Relaxed structures from a DFT study of the aqueous cleavage of the Si-N bond of Si(OH)3-N(CH3)2 (a cluster model of SiCN) by F⁻; 3 further explicit waters

They can include metastable forms and fragments. Learned potentials proposed many of the starting structures.

The reactants' complex (2 C, 1 F, 15 H, 1 N, 6 O and 1 Si atoms, charge -1, singlet), relaxed in B3LYP-D4 in a continuum of water:
26
pbc="F F F"
C -0.28 -1.869 -1.291
N -0.481 -1.178 0.013
C -1.181 -2.059 0.991
Si -1.237 0.529 -0.163
O -2.801 0.222 -0.577
O -0.351 1.322 -1.188
O -1.33 1.05 1.375
F 0.907 1.754 2.303
O 0.909 3.399 0.185
O 2.048 -0.265 1.057
O 2.218 0.735 -1.56
H 0.303 -1.225 -1.958
H 0.256 -2.813 -1.122
H -1.259 -2.08 -1.743
H -2.187 -2.287 0.618
H -1.253 -1.543 1.955
H -0.61 -2.99 1.108
H -3.003 0.124 -1.519
H 1.685 0.508 1.568
H -0.459 1.347 1.802
H 0.994 2.89 1.027
H 0.443 2.752 -0.397
H 2.273 0.104 0.174
H 1.248 0.97 -1.466
H 2.679 1.586 -1.601
H 0.468 -0.985 0.409

The products' complex (2 C, 1 F, 15 H, 1 N, 6 O and 1 Si atoms, charge -1, singlet), relaxed in B3LYP-D4 in a continuum of water:
26
pbc="F F F"
C -0.6 2.483 0.766
N 0.078 1.41 0.01
C 1.476 1.708 -0.367
Si -1.165 -1.831 0.619
O -2.738 -1.477 1.078
O -1.109 -1.9 -0.971
O -0.112 -0.885 1.366
F -0.942 -3.363 1.209
O -1.424 0.375 -2.194
O 2.412 -1.423 0.882
O 1.467 -1.96 -1.77
H -0.623 3.403 0.165
H -1.625 2.162 0.993
H -0.055 2.666 1.701
H 2.073 1.848 0.544
H 1.508 2.621 -0.976
H 1.872 0.862 -0.942
H -2.854 -1.237 2.009
H -0.472 1.192 -0.849
H 0.04 0.499 0.585
H -2.363 0.608 -2.162
H -1.356 -0.533 -1.738
H 1.445 -1.241 1.118
H 2.638 -2.24 1.351
H 0.502 -1.951 -1.511
H 1.926 -1.797 -0.919

An intermediate (2 C, 1 F, 15 H, 1 N, 6 O and 1 Si atoms, charge -1, singlet), relaxed in B3LYP-D4 in a continuum of water:
26
pbc="F F F"
C -0.646 -0.589 2.727
N 0.045 -0.274 1.458
C 1.052 -1.31 1.146
Si -1.176 0.215 -0.142
O -1.782 -1.344 0.039
O -1.722 1.442 0.875
O 0.099 0.503 -1.079
F -2.403 0.588 -1.317
O 1.136 -1.46 -2.489
O 2.156 1.853 -0.19
O -0.201 1.932 -3.263
H -1.344 0.217 2.978
H 0.084 -0.709 3.543
H -1.205 -1.527 2.61
H 1.619 -1.017 0.256
H 1.743 -1.441 1.993
H 0.543 -2.263 0.951
H -2.504 -1.531 -0.577
H -2.434 1.961 0.474
H 1.367 1.315 -0.519
H 0.93 -1.234 -3.407
H 0.724 -0.718 -1.946
H 2.772 1.193 0.159
H 0.558 0.6 1.606
H 0.702 2.213 -3.468
H -0.113 1.386 -2.418

A reactant or product on its own (2 C, 9 H, 1 N, 3 O and 1 Si atoms, singlet), relaxed in B3LYP-D4 in a continuum of water:
16
pbc="F F F"
C -0.734 -1.609 0.202
N -0.436 -0.232 -0.171
C -1.621 0.531 -0.548
Si 1.054 0.529 0.104
O 1.184 1.485 1.444
O 1.303 1.565 -1.148
O 2.243 -0.597 0.274
H 0.183 -2.155 0.464
H -1.419 -1.657 1.071
H -1.221 -2.142 -0.635
H -2.35 0.585 0.283
H -2.131 0.061 -1.409
H -1.355 1.558 -0.833
H 1.069 1.07 2.311
H 1.915 2.305 -1.016
H 2.316 -1.298 -0.391
